Li2AlH5 (P4/mmm)

Li2AlH5 was modelled from K2AlH5 (P4/mmm; itself a constructed crystal) by replacing K by Li.

How was it computed?
HSE06: hybrid DFT (VASP), gave the structure
G0W0@r2SCAN: many-body GW (VASP), at the HSE06 geometry
r2SCAN: meta-GGA DFT (VASP), relaxed for itself

Computing times, on virtual CPUs of a shared Intel Xeon server
Method | k-points | One run
HSE06 (VASP) | 5×5×8 | not given
r2SCAN (VASP) | 5×5×8 | not given
SCAN (GPAW) | 5×5×8 | 38 s on 2 CPUs
r2SCANh (VASP) | 3×3×5 | not given
G0W0@r2SCAN (VASP) | 3×3×4 | not given
evGW0@PBEsol (VASP) | 2×2×4 | not given
G0W0+BSE (VASP) | 6×6×10 | not given
One run is the wall time to compute the 8-atom cell from scratch, at fixed geometry with those k-points, plus any analysis of its bands, orbitals and charges, which differs between methods. Semilocal runs correct the energies, forces and stresses of r2SCANh (VASP) for a coarse k-mesh, and a single run's time leaves them out. The time of a method with +BSE in its name includes its semilocal bands and screening, but not the run whose gap it borrows.

A machine-learned potential finds that this structure, once disturbed, distorts and gains at least 97 meV per atom. The G0W0@r2SCAN k-mesh misses a band edge, which was reached by a step of 0.15 eV along the r2SCAN bands.

Where are the atoms?
The crystal is tetragonal (P4/mmm). Its primitive cell in extended XYZ format, in Å:
8
Lattice="4.9743 0 0 0 4.9743 0 0 0 3.2295" pbc="T T T"
H 0 0 1.615
H 1.218 1.218 0
H 3.757 3.757 0
H 3.757 1.218 0
H 1.218 3.757 0
Al 0 0 0
Li 0 2.487 1.615
Li 2.487 0 1.615

What does the calculation predict?
Band gap (eV): HSE06 gives 2.36, G0W0@r2SCAN gives 3.72, r2SCAN gives 1.97
Formation energy (eV/atom): HSE06 gives −0.119, r2SCAN gives −0.156
Volume per atom (Å³): HSE06 gives 9.99, r2SCAN gives 9.95
Harmonic-mean electron mass (m_e): r2SCAN gives 0.657
Harmonic-mean hole mass (m_e): r2SCAN gives 0.78

In HSE06 the gap is indirect; the valence edge is mainly H s. The self-consistent evGW0@PBEsol in the program VASP gives a band gap of 3.55 eV. Local-orbital LDA in the program SIESTA disagrees on the band gap, giving 0.79 eV. PBEsol+D3(BJ) in the program GPAW disagrees on the band gap, giving 0.82 eV. Excitons were added by the Bethe-Salpeter equation (G0W0+BSE, in VASP), on r2SCAN bands moved rigidly to the gap of G0W0@r2SCAN. In tests, such excitons' binding energies lay 10 to 90% above those of published calculations. The ions are held still. In a polar crystal their screening weakens the real binding, at times severalfold if it is well under 1 eV. The equation's k-mesh and limited bands can put its refractive index 5% off, or 10% near the absorption edge. Too narrow a borrowed gap puts the excitons too low by as much, and an index too high. In G0W0+BSE, the lowest direct exciton's binding energy is 0.67 eV and the mean refractive index at 589 nm is 1.91. The binding energy counts from the smallest direct gap, and that exciton is dark or weak.

What is known of its stability?
At 0 K, PBEsol in the program Quantum ESPRESSO finds it unstable against strain.